Relaxed structures: CaGa on amorphous ZrO2

The learned potential PET-MAD made the oxide and the electrode by melting and quenching. DFT then relaxed the atoms toward forces of 0.1 eV/Å.

A periodic stack of oxide and electrode (Ca20Ga19O84Zr42), relaxed in r2SCAN:
165
Lattice="10.5 0 0 0 10.5 0 0 0 24.6497" pbc="T T T"
O 6.519 5.795 0.023
Zr 3.04 3.076 0.149
Zr 3.637 9.901 0.185
Zr 0.9 6.341 0.317
Zr 9.151 9.751 0.545
Zr 6.563 1.471 0.93
O 7.961 8.091 0.869
Zr 9.817 2.787 0.975
O 5.002 3.179 1.108
O 0.101 8.132 1.085
O 4.899 8.565 1.226
O 0.143 4.699 1.292
O 10.418 0.735 1.433
O 7.776 3.249 1.408
O 3.256 1.076 1.469
O 4.592 5.974 1.732
O 7.553 10.35 1.748
Zr 6.507 4.857 1.803
O 2.422 3.408 2.082
O 2.416 9.238 2.109
O 1.866 6.438 2.228
Zr 1.594 0.585 2.581
Zr 3.69 7.614 2.696
Zr 6.966 8.468 2.7
O 7.406 6.327 2.841
O 5.698 1.318 2.856
Zr 4.151 2.809 3.11
O 10.328 2.872 3.07
Zr 0.595 7.959 3.113
Zr 1.1 4.574 3.283
O 9.056 8.431 3.493
O 5.717 4.169 3.574
O 5.19 8.163 3.887
O 0.612 9.904 3.915
O 10.425 6.207 3.982
O 8.606 0.989 4.127
O 2.71 1.463 4.09
O 3.051 4.5 4.245
O 2.371 7.775 4.418
Zr 6.634 0.983 4.643
Zr 8.404 6.566 4.644
O 8.355 4.468 4.928
Zr 9.447 2.663 5.037
O 4.918 2.397 5.114
Zr 9.45 9.826 5.191
O 0.757 3.788 5.31
Zr 6.294 4.116 5.511
Zr 6.231 8.376 5.679
Zr 3.583 0.975 5.838
O 7.412 2.408 5.92
O 6.596 6.186 5.854
O 5.356 10.383 5.939
O 8.315 8.224 6.116
O 10.083 1.089 6.231
Zr 2.623 4.228 6.151
Zr 2.267 7.956 6.432
O 0.329 8.714 6.464
O 4.326 7.843 6.73
O 2.668 10.023 6.806
O 4.713 4.321 6.929
O 2.72 2.361 7.112
O 2.068 5.904 7.061
Ca 1.025 0.799 7.91
Ca 5.398 6.214 7.938
Ca 9.384 8.214 8.202
Ca 4.535 9.58 8.221
Ca 4.333 2.871 8.823
Ca 1.569 5.606 9.316
Ga 1.863 8.628 9.693
Ga 6.751 8.385 9.814
Ga 4.003 7.441 10.271
Ca 7.848 1.28 10.415
Ga 8.261 6.319 10.358
Ga 10.467 3.042 10.661
Ga 4.404 4.99 10.87
Ga 6.885 4.272 10.993
Ga 0.323 7.481 11.26
Ga 2.429 3.461 11.476
Ca 4.778 9.875 11.658
Ca 1.087 0.312 11.809
Ga 5.952 6.827 11.939
Ga 0.559 5.099 12.22
Ca 8.38 8.536 12.615
Ca 5.032 2.617 12.827
Ca 2.978 6.504 13.244
Ca 8.771 3.532 13.286
Ga 7.519 0.788 13.576
Ga 3.067 0.039 14.151
Ga 5.594 8.006 14.184
Ga 9.838 0.512 14.32
Ga 5.471 0.007 14.496
Ca 1.602 2.783 14.619
Ga 0.228 5.62 14.782
Ca 0.983 8.688 15.274
Ca 6.102 5.704 16.093
Ga 9.599 3.951 16.292
Ga 2.494 5.733 16.314
Ca 8.05 9.004 16.259
Ca 6.686 2.012 16.4
Ca 4.543 8.892 16.857
O 7.824 6.983 17.138
O 5.844 3.808 17.24
O 10.35 8.461 17.187
Zr 9.838 6.401 17.556
O 5.161 6.877 17.778
Ca 9.988 1.17 17.851
O 6.595 9.267 18.075
O 1.402 0.198 18.401
O 4.989 1.273 18.365
O 7.718 1.808 18.476
O 2.714 2.681 18.717
Zr 4.683 3.501 18.79
Zr 8.452 3.839 18.927
O 1.154 6.649 18.954
Zr 3.421 6.787 18.965
Zr 6.915 7.175 19.011
Zr 0.829 8.813 18.968
O 3.114 8.909 19.017
Zr 1.314 4.261 19.074
Zr 3.131 0.694 19.229
O 10.258 2.96 19.209
Zr 6.658 0.306 19.347
O 8.681 5.955 19.288
O 9.386 9.903 19.281
O 6.388 4.708 19.602
O 3.322 4.931 19.989
O 5.233 7.024 20.182
O 7.213 8.678 20.63
O 5.094 2.781 20.714
O 5.027 10.481 20.686
O 2.647 1.002 21.143
O 0.834 4.551 21.122
O 0.5 8.826 21.074
O 7.588 0.721 21.199
O 8.335 3.643 21.166
Zr 9.052 9.705 21.224
O 3.155 7.321 21.42
Zr 5.068 8.503 21.484
Zr 6.261 4.45 21.596
O 10.02 0.963 22.031
Zr 2.665 5.159 22.017
O 7.719 5.94 22.061
Zr 4.649 1.426 22.236
Zr 9.629 5.098 22.247
Zr 8.315 2.083 22.538
O 2.977 3.209 22.563
O 4.735 5.345 22.612
Zr 1.88 8.415 22.567
Zr 1.399 1.388 22.734
O 3.713 9.499 22.726
O 1.085 6.447 22.817
O 6.342 2.711 22.917
O 5.762 7.831 23.225
O 8.808 9.026 23.25
O 9.465 3.559 23.5
O 3.294 1.264 23.747
Zr 7.727 7.247 23.733
O 1.351 10.091 23.678
O 9.477 6.2 23.981
O 5.512 0.454 24.219
O 2.772 5.154 24.324
O 1.085 2.498 24.447
Zr 4.534 6.504 24.409
O 2.784 7.767 24.433
O 8.444 1.252 24.463

A periodic stack of oxide and electrode (Ca20Ga19O84Zr42), relaxed in r2SCAN:
165
Lattice="10.5 0 0 0 10.5 0 0 0 25.2245" pbc="T T T"
Zr 6.461 5.681 0.133
Zr 1.505 3.428 0.27
O 2.518 1.591 0.44
O 7.366 9.797 0.379
Zr 8.852 3.267 0.669
O 10.29 4.827 1.193
O 2.616 7.085 1.329
O 0.036 2.33 1.407
O 7.916 1.627 1.502
O 10.202 7.384 1.515
Zr 8.57 8.711 1.611
Zr 1.741 8.955 1.591
O 10.439 9.928 1.55
O 5.429 1.646 1.674
O 7.552 4.558 1.658
O 2.862 3.849 1.872
O 5.317 5.693 1.928
O 3.36 10.172 2.242
Zr 3.493 1.775 2.269
Zr 3.383 5.745 2.657
O 7.509 7.523 2.85
Zr 10.179 0.945 2.909
Zr 10.117 5.892 2.994
O 8.403 10.054 3.196
Zr 6.945 1.267 3.282
O 1.618 1.427 3.308
Zr 6.687 5.088 3.478
O 5.802 10.076 3.631
O 1.466 5.851 3.696
O 1.726 8.856 3.657
O 8.809 2.143 3.842
O 3.819 7.336 4.014
O 6.393 3.115 4.149
O 8.756 4.952 4.111
Zr 3.93 9.368 4.095
O 3.901 1.972 4.277
O 4.628 4.999 4.344
O 9.732 7.359 4.455
Zr 7.207 8.669 4.633
O 0.01 0.705 5.196
O 6.732 6.371 5.173
Zr 1.175 7.607 5.159
Zr 2.008 1.442 5.319
O 0.803 3.299 5.497
O 7.513 0.082 5.606
Zr 4.805 3.265 5.623
Zr 9.423 2.706 5.706
O 5.351 8.58 5.685
O 3.167 10.312 5.671
Zr 4.629 6.593 5.831
Zr 8.77 6.123 6.133
O 0.293 5.93 6.377
O 8.324 4.157 6.542
O 2.642 6.836 6.464
O 8.166 8.184 6.541
O 2.991 2.701 6.643
O 0.466 8.81 6.579
Zr 9.295 10.029 6.588
Zr 1.91 4.603 6.733
Ca 5.567 0.072 6.948
O 4.263 4.839 6.936
O 5.72 2.39 7.135
O 9.245 1.556 7.377
Ca 7.628 3.042 8.337
Ca 1.173 7.447 8.276
Ca 4.192 3.293 8.758
Ca 7.419 7.965 8.904
Ga 1.062 3.992 9.296
Ga 9.348 5.827 9.367
Ca 9.814 0.807 9.687
Ga 6.696 0.271 9.917
Ca 3.829 9.548 10.435
Ga 6.956 5.053 10.525
Ga 10.17 8.069 10.663
Ga 9.495 3.937 11.14
Ga 7.414 2.37 11.373
Ga 8.078 9.206 11.575
Ca 1.618 5.758 11.82
Ga 6.049 7.346 11.86
Ca 1.349 2.198 12.243
Ca 5.171 3.969 12.798
Ca 8.666 6.47 12.775
Ga 3.852 7.92 12.873
Ga 9.155 0.525 13.031
Ga 3.283 0.149 13.079
Ca 6.185 0.241 13.182
Ca 0.868 9.001 13.261
Ca 8.968 3.227 14.187
Ga 2.449 3.946 14.367
Ga 6.141 6.912 14.539
Ga 3.768 6.039 14.59
Ga 4.111 1.785 14.917
Ga 1.907 0.588 15.157
Ga 9.961 0.808 15.599
Ca 4.14 9.114 15.731
Ca 8.219 8.835 15.882
Ca 0.954 6.086 16.247
Ga 0.763 9.189 16.636
Ca 5.155 3.896 16.73
Ca 1.533 2.554 17.314
O 2.404 6.55 17.816
O 4.437 8.85 17.924
O 7.883 9.407 18.134
O 3.436 3.682 18.184
Ca 8.352 1.387 18.28
O 0.81 4.489 18.381
Zr 2.608 8.333 18.599
O 5.869 2.841 18.717
O 8.505 3.569 19.033
Zr 9.851 8.871 18.957
Zr 6.061 9.318 19.036
Zr 2.608 5.19 19.327
O 2.065 1.502 19.367
Zr 3.974 2.247 19.594
O 9.386 6.861 19.566
O 9.79 0.299 19.849
Zr 9.91 4.808 19.782
O 4.61 0.208 19.859
O 3.665 6.892 19.987
O 6.37 7.644 20.129
O 1.28 8.936 20.238
Zr 6.836 3.586 20.343
O 7.022 0.048 20.462
O 1.215 5.899 20.718
Zr 1.333 0.415 20.869
O 3.037 3.743 20.878
O 5.283 2.405 21.228
O 5.556 4.974 21.233
O 8.196 5.008 21.203
Zr 7.954 7.065 21.225
O 0.006 3.635 21.377
O 8.009 2.337 21.563
Zr 8.701 0.275 21.733
Zr 4.674 6.951 21.703
O 9.168 8.637 21.664
Zr 5.408 0.356 21.835
Zr 0.805 7.575 22.043
O 3.042 0.529 22.116
O 5.157 8.918 22.302
O 0.057 0.655 22.368
O 2.756 7.99 22.414
Zr 1.497 4.716 22.537
Zr 4.475 3.681 22.765
Zr 8.952 3.726 22.8
O 10.046 5.851 22.779
O 6.761 7.016 22.797
O 3.557 5.613 22.867
O 7.137 10.479 23.107
O 4.999 1.711 23.622
O 2.647 3.231 23.653
O 10.441 3.369 24.139
O 0.602 7.794 24.099
Zr 6.33 8.615 24.142
Zr 3.266 0.461 24.166
O 7.94 2.389 24.26
O 5.618 4.321 24.271
Zr 2.742 7.105 24.295
O 8.336 4.916 24.472
O 1.543 5.393 24.654
O 4.997 7.191 24.754
O 5.008 10.09 24.763
Zr 9.963 6.268 24.857
O 2.515 9.265 24.934
Zr 6.541 1.111 25.096
O 7.918 7.34 25.221

A periodic stack of oxide and electrode (Ca20Ga19O84Zr42), relaxed in r2SCAN:
165
Lattice="10.5 0 0 0 10.5 0 0 0 24.0543" pbc="T T T"
O 2.905 2.116 0.061
Zr 7.484 9.533 0.089
Zr 7.505 2.216 0.226
O 9.405 3.376 0.214
Zr 3.854 4.103 0.238
O 5.643 5.19 0.182
O 1.592 8.181 0.44
O 0.778 0.745 0.819
O 9.629 8.882 0.895
O 8.571 0.617 1.057
O 2.895 5.79 1.083
O 3.218 10.257 1.188
Zr 6.051 6.751 1.314
O 6.019 0.405 1.353
O 8.092 5.655 1.433
O 1.162 3.375 1.684
O 0.171 5.881 1.662
O 4.645 8.165 1.762
Zr 2.425 1.504 2.149
O 7.24 8.427 2.06
Zr 2.663 8.48 2.12
O 7.372 3.079 2.15
O 3.841 3.426 2.237
Zr 9.483 4.003 2.169
Zr 9.208 7.317 2.162
Zr 9.977 0.151 2.478
Zr 2.047 4.974 2.798
Zr 5.653 2.42 3.035
O 9.865 2.197 3.088
Zr 5.59 9.661 3.076
O 5.795 6.037 3.156
O 1.595 10.104 3.184
O 4.203 0.848 3.37
O 2.066 7.001 3.464
O 9.896 8.673 3.549
O 6.662 0.789 3.933
O 8.625 6.299 3.945
O 0.229 4.502 3.992
O 2.178 2.147 4.197
O 3.937 8.897 4.175
O 9.316 0.38 4.636
O 3.095 4.936 4.565
Zr 6.602 6.758 4.74
O 6.702 8.81 4.74
O 5.613 3.322 4.761
Zr 2.852 0.059 4.993
Zr 0.213 2.265 5.023
Zr 3.114 6.938 5.33
Zr 9.598 5.403 5.471
Zr 10.46 9.176 5.47
Zr 7.533 0.027 5.57
Zr 3.426 3.251 5.755
O 9.022 3.366 5.787
O 0.969 0.496 5.854
O 5.01 6.714 5.947
O 1.994 8.677 5.954
O 7.58 5.593 6.147
O 3.811 1.249 6.277
O 10.198 7.178 6.257
O 1.474 3.322 6.399
Zr 6.953 3.535 6.448
O 8.906 9.523 6.804
O 7.083 1.492 6.921
O 2.579 6.092 7.095
O 4.851 3.691 7.16
Ca 8.319 7.428 7.781
Ca 1.455 7.673 8.137
Ca 4.653 5.776 8.174
Ca 4.978 1.605 8.367
Ca 1.4 4.156 8.439
Ca 8.639 0.823 8.602
Ga 7.604 4.352 9.059
Ga 6.092 8.917 9.258
Ga 9.74 5.678 9.802
Ga 6.827 6.53 10.434
Ga 3.814 7.897 10.427
Ga 3.349 3.264 10.597
Ca 1.644 0.627 10.817
Ga 7.593 2.581 10.925
Ga 10.232 3.279 10.899
Ga 4.541 10.267 10.855
Ga 5.638 4.214 11.016
Ga 7.073 0.055 11.104
Ca 9.197 8.438 11.111
Ca 1.75 6.153 11.816
Ga 1.838 3.137 12.632
Ca 8.301 4.987 12.617
Ga 3.241 9.032 12.832
Ca 5.114 1.714 12.866
Ca 6.128 8.139 12.909
Ca 9.241 1.39 13.171
Ga 0.603 9.392 13.162
Ga 10.025 7.188 13.816
Ga 4.783 9.806 14.943
Ca 2.032 1.018 14.971
Ga 8.246 3.562 15.298
Ca 5.25 4.423 15.342
Ca 0.689 4.661 15.251
Ca 2.159 8.05 15.512
Ga 8.292 6.143 15.588
Ca 8.633 9.223 15.675
Ga 9.773 1.956 16.403
Ca 6.383 1.128 16.649
O 1.213 6.277 16.831
O 1.899 10.078 16.79
Ca 5.893 7.616 16.903
O 3.719 4.631 17.047
O 6.173 3.379 17.265
O 4.23 1.462 17.618
O 7.022 9.475 17.559
O 3.717 7.804 17.724
O 9.718 8.892 17.709
Zr 3.617 9.973 17.83
Zr 0.387 0.093 18.128
Zr 10.126 6.899 18.144
Zr 2.742 6.057 18.183
Zr 4.465 3.29 18.412
Zr 7.558 4.301 18.51
O 9.483 5.058 18.614
O 6.45 6.075 18.66
Zr 0.03 3.206 18.759
O 1.305 1.655 19.168
Zr 8.081 9.275 19.224
O 1.646 4.411 19.257
O 1.349 7.138 19.333
O 1.913 9.712 19.462
O 3.97 5.34 19.733
O 4.272 10.37 19.738
O 9.535 0.092 19.809
O 8.809 2.837 19.803
O 6.102 3.531 19.827
O 9.091 7.533 19.854
O 3.726 2.68 20.247
O 6.997 0.321 20.251
Zr 5.621 6.418 20.441
Zr 2.558 0.93 20.64
O 6.764 8.243 20.555
Zr 2.095 8.174 20.936
O 4.207 7.967 20.973
Zr 2.531 4.326 21.146
Zr 8.545 1.324 21.208
Zr 5.464 9.694 21.23
O 7.15 5.752 21.495
Zr 5.516 2.749 21.647
O 1.592 2.523 21.67
O 2.272 6.294 21.854
Zr 8.717 7.301 21.922
O 4.442 0.992 21.958
O 2.013 10.026 22.101
O 4.344 4.265 22.192
O 0.397 7.965 22.173
O 7.519 3.127 22.296
O 8.796 9.341 22.496
O 10.069 1.146 22.583
O 7.104 0.75 22.803
O 9.809 5.799 22.934
O 1.847 4.359 23.286
O 5.464 9.357 23.267
Zr 0.25 9.73 23.333
Zr 7.869 5.055 23.38
Zr 0.839 2.515 23.646
Zr 1.167 6.335 23.626
O 7.401 7.404 23.682
O 5.422 2.567 23.936
Zr 4.504 0.601 24.012

A periodic stack of oxide and electrode (Ca20Ga19O84Zr42), relaxed in r2SCAN:
165
Lattice="10.5 0 0 0 10.5 0 0 0 24.2862" pbc="T T T"
O 6.012 3.527 0.079
Zr 7.252 8.471 0.149
Zr 7.612 4.918 0.167
Zr 3.519 9.326 0.187
O 8.057 10.336 0.193
Zr 6.628 1.55 0.339
O 8.517 2.834 0.29
Zr 3.805 5.534 0.629
O 1.721 5.982 0.975
O 3.823 7.57 1.149
O 10.376 1.136 1.158
O 8.546 7.004 1.214
O 0.27 3.729 1.447
O 10.39 8.886 1.477
O 2.538 10.269 1.625
O 5.123 1.27 1.798
O 3.108 3.897 1.821
O 5.282 5.564 1.979
O 6.181 8.79 1.968
O 7.934 4.414 2.188
O 7.537 1.442 2.27
Zr 9.143 2.693 2.334
Zr 0.826 10.493 2.64
Zr 1.401 4.861 2.719
Zr 3.829 2.234 2.992
Zr 4.959 7.408 3.044
Zr 9.29 7.793 2.962
Zr 6.405 0.032 3.263
O 0.387 6.563 3.342
Zr 6.55 4.978 3.557
O 8.241 9.421 3.605
O 1.999 1.44 3.689
O 9.934 1.29 3.76
O 3.002 6.362 3.813
O 4.972 3.621 3.904
O 10.136 3.915 3.921
O 0.245 9.107 4.199
O 4.696 0.706 4.272
O 8.166 6.522 4.303
O 2.237 3.875 4.526
O 5.724 8.79 4.505
Zr 0.665 2.481 5.014
O 5.434 6.145 5.01
Zr 1.613 7.415 4.989
O 7.348 0.923 5.066
O 7.529 3.832 5.163
Zr 9.082 10.361 5.302
Zr 3.819 4.88 5.417
Zr 9.192 5.101 5.602
O 2.705 8.995 5.572
Zr 4.473 9.784 5.816
Zr 6.962 7.493 5.913
O 0.106 6.591 6.029
O 10.407 1.07 6.298
Zr 6.472 2.428 6.301
O 8.122 9.041 6.503
O 4.716 3.496 6.587
O 10.488 3.825 6.556
O 2.803 6.217 6.564
O 7.885 6.022 6.938
O 5.254 0.741 6.963
O 5.439 8.305 7.054
Ca 0.996 5.705 7.922
Ca 10.117 2.278 8.243
Ca 4.035 2.104 8.355
Ca 6.587 9.805 8.404
Ca 4.084 7.128 8.483
Ga 7.091 2.29 9.143
Ca 7.707 5.333 9.073
Ga 2.101 3.695 9.926
Ga 3.524 9.776 9.881
Ga 1.793 1.137 10.13
Ga 1.643 7.947 10.225
Ga 10.267 4.484 10.525
Ga 9.592 7.051 10.624
Ca 9.696 10.13 10.926
Ga 6.825 7.634 10.995
Ca 4.981 4.237 11.135
Ga 8.409 2.802 11.28
Ga 1.944 5.71 11.696
Ca 5.842 0.65 11.76
Ga 2.073 10.134 12.139
Ca 3.974 7.888 12.445
Ga 0.492 7.899 12.707
Ca 1.491 2.596 12.788
Ca 9.249 5.272 13.235
Ga 8.604 1.191 13.329
Ga 6.203 6.115 13.298
Ga 6.967 3.236 13.532
Ga 4.5 2.684 13.704
Ca 7.974 8.665 13.749
Ga 3.73 5.146 13.799
Ga 3.565 0.223 14.213
Ga 1.51 6.138 14.559
Ca 0.918 9.402 15.277
Ca 6.082 1.158 15.83
Ca 9.651 2.359 15.897
Ca 4.543 8.095 16.046
Ca 5.998 4.867 16.06
Ca 2.761 2.581 16.312
Ca 9.649 5.95 16.829
O 7.964 1.514 17.147
O 0.791 2.286 17.49
O 5.594 2.969 17.511
O 5.256 6.472 17.54
O 0.781 9.551 17.561
O 5.778 10.015 17.732
O 7.716 5.315 18.042
O 3.23 8.155 18.027
O 3.301 1.109 18.099
O 3.066 4.012 18.142
O 1.136 6.039 18.215
Zr 7.509 3.113 18.371
Zr 7.725 10.4 18.421
Zr 3.45 6.065 18.692
Zr 0.989 0.751 18.773
Zr 1.203 8.025 18.849
Zr 1.015 4.043 18.982
Zr 6.781 6.747 18.963
O 8.055 8.359 19.024
Zr 4.111 9.832 18.97
Zr 4.348 2.62 19.156
O 9.577 0.507 19.386
O 8.919 3.474 19.828
O 2.137 9.744 19.932
O 1.579 2.151 20.186
O 6.192 3.048 20.153
O 5.164 6.037 20.163
O 4.402 0.912 20.417
O 2.578 7.006 20.359
O 4.958 8.791 20.511
O 7.21 10.323 20.474
O 0.09 8.24 20.589
O 0.451 4.963 20.756
Zr 8.388 1.585 20.927
O 7.856 6.598 20.878
O 3.72 3.477 20.98
Zr 8.63 8.708 21.109
Zr 9.014 4.836 21.407
Zr 2.355 5.126 21.549
Zr 2.116 8.478 21.75
Zr 5.463 10.379 21.914
Zr 2.598 1.741 21.991
Zr 5.478 6.965 22.012
O 9.316 10.48 21.999
O 9.48 2.91 22.158
Zr 5.479 3.411 22.189
O 6.796 1.542 22.443
O 7.193 4.536 22.366
O 6.761 8.639 22.366
O 3.209 10.191 22.458
O 1.365 6.638 22.643
O 3.869 7.828 22.802
O 1.819 3.557 22.882
O 4.286 5.211 22.855
O 4.37 1.894 22.994
O 0.95 1.144 23.125
O 9.211 8.22 23.248
O 9.539 5.274 23.51
O 1.312 8.888 23.664
Zr 0.103 2.898 23.815
O 6.406 6.589 23.882
Zr 10.083 10.171 23.875
O 5.434 10.05 24.008
Zr 0.207 7.013 24.196

A periodic stack of oxide and electrode (Ca20Ga19O84Zr42), relaxed in r2SCAN:
165
Lattice="10.5 0 0 0 10.5 0 0 0 23.8115" pbc="T T T"
Zr 1.787 2.558 0.155
Zr 9.592 0.394 0.337
Zr 2.024 8.11 0.31
Zr 7.382 2.966 0.465
Zr 9.707 5.664 0.685
O 3.319 4.007 0.839
O 5.735 9.482 0.808
O 0.68 9.589 0.828
O 5.722 1.607 1.087
O 6.228 6.882 1.086
O 0.726 4.102 1.181
O 3.523 6.578 1.154
O 0.834 6.731 1.237
O 3.01 1.486 1.431
O 0.433 1.571 1.519
O 5.871 4.229 1.542
O 8.312 1.523 1.652
O 8.585 4.232 1.744
O 3.096 9.098 1.707
O 8.456 9.484 1.875
Zr 4.794 7.965 2.136
Zr 6.829 0.115 2.239
Zr 4.377 2.819 2.243
O 8.845 6.736 2.213
Zr 2.104 5.357 2.341
Zr 1.804 0.09 2.493
Zr 10.082 2.95 2.839
Zr 7.147 5.685 2.856
O 3.45 4.244 3.469
O 5.305 6.551 3.538
Zr 9.273 8.336 3.492
O 5.697 9.245 3.5
O 0.359 4.697 3.61
O 0.201 9.898 3.579
O 6.395 1.162 3.906
O 3.953 1.772 3.901
O 1.311 1.947 3.854
O 2.533 6.754 3.853
O 2.763 9.931 4.201
O 9.19 1.914 4.333
O 7.08 4.338 4.276
O 7.812 6.964 4.434
O 0.088 7.471 4.907
O 8.247 9.431 4.861
Zr 4.576 0.125 4.974
Zr 4.011 5.618 5.063
Zr 0.262 0.765 5.274
Zr 6.439 8.17 5.344
Zr 2.799 2.764 5.363
Zr 2.196 8.228 5.447
Zr 7.634 1.067 5.559
Zr 0.335 5.549 5.596
O 2.073 4.606 5.69
O 4.313 8.51 5.731
O 4.537 3.858 5.974
O 5.744 6.287 6.119
Zr 7.212 4.742 6.24
O 6.195 10.275 6.186
O 9.251 4.679 6.444
O 1.081 9.738 6.368
O 3.726 1.222 6.482
O 1.167 2.064 6.518
O 9.267 0.66 6.718
O 7.221 2.705 6.674
Ca 9.632 8.737 6.988
Ca 5.199 2.543 7.801
Ca 9.543 2.684 7.858
Ga 1.645 6.859 7.88
Ca 4.684 7.227 7.895
Ca 2.086 0.489 8.1
Ga 2.512 4.701 9.074
Ga 6.665 5.271 9.242
Ca 7.252 8.59 9.782
Ga 10.395 8.802 9.94
Ga 4.524 10.311 9.859
Ca 10.007 5.528 10.155
Ga 1.245 2.922 10.305
Ga 7.641 3.308 10.428
Ga 6.503 1.094 10.511
Ca 2.893 7.62 10.568
Ca 4.428 3.465 11.035
Ga 2.624 1.04 11.666
Ca 9.401 1.012 11.661
Ga 9.157 7.94 12.027
Ga 1.119 9.504 12.142
Ca 6.837 5.779 12.335
Ca 5.076 9.618 12.69
Ga 6.691 2.182 12.975
Ga 1.269 7.111 12.996
Ca 1.649 4.058 13.214
Ga 3.831 6.437 13.234
Ga 4.246 1.784 13.917
Ga 4.997 4.18 14.011
Ga 9.556 6.098 13.965
Ga 7.57 8.222 13.963
Ga 10.096 8.991 14.319
Ca 1.892 0.322 14.796
Ca 8.176 3.368 15.389
Ca 6.387 0.236 15.759
Ca 5.329 6.931 15.862
Ca 1.579 6.981 16.005
Ca 3.504 3.562 16.651
Ca 8.763 7.681 16.682
O 2.361 0.3 16.933
O 7.639 1.62 16.883
O 3.527 7.623 17.02
O 2.049 5.218 17.458
O 8.421 4.278 17.634
O 4.847 5.146 17.648
O 6.89 7.036 17.731
O 5.359 9.795 17.742
O 10.406 6.66 17.779
Zr 0.113 4.546 17.91
O 10.154 2.384 18.017
Zr 3.107 9.388 18.174
Zr 1.427 1.539 18.295
Zr 6.712 5.091 18.371
Zr 3.388 6.242 18.599
Zr 8.191 2.084 18.683
O 3.395 2.389 18.749
O 8.799 8.868 18.822
Zr 4.986 0.949 19.083
O 6.323 3.026 19.069
Zr 6.64 8.671 19.112
O 1.268 10.061 19.116
Zr 0.198 8.191 19.226
O 7.003 0.339 19.538
O 4.738 7.655 19.539
O 0.425 4.254 19.845
O 2.152 7.432 20.015
O 2.996 4.975 20.223
O 3.597 10.072 20.172
O 6.679 5.468 20.309
O 9.337 1.269 20.366
O 1.487 1.863 20.384
O 10.046 6.677 20.537
O 8.416 3.687 20.732
Zr 8.543 9.883 20.818
O 4.938 1.867 20.949
Zr 3.177 3.05 20.881
O 7.448 7.956 21.136
Zr 6.37 3.476 21.224
Zr 1.263 5.704 21.238
O 0.03 9.273 21.21
Zr 1.619 10.48 21.267
Zr 3.924 8.112 21.36
Zr 10.139 2.833 21.465
Zr 8.378 5.989 21.499
O 5.474 9.567 22.006
O 1.622 3.724 22.193
O 4.601 4.141 22.159
O 10.045 5.061 22.487
O 2.414 6.798 22.53
O 3.169 1.608 22.595
O 6.667 1.944 22.614
O 5.174 7.052 22.583
O 2.735 9.358 22.586
O 0.595 1.126 22.721
Zr 5.014 0.777 22.912
O 7.048 4.641 22.946
O 8.194 9.95 22.936
Zr 6.86 8.266 23.23
O 9.152 2.481 23.27
O 8.508 6.962 23.316
Zr 4.909 5.354 23.773
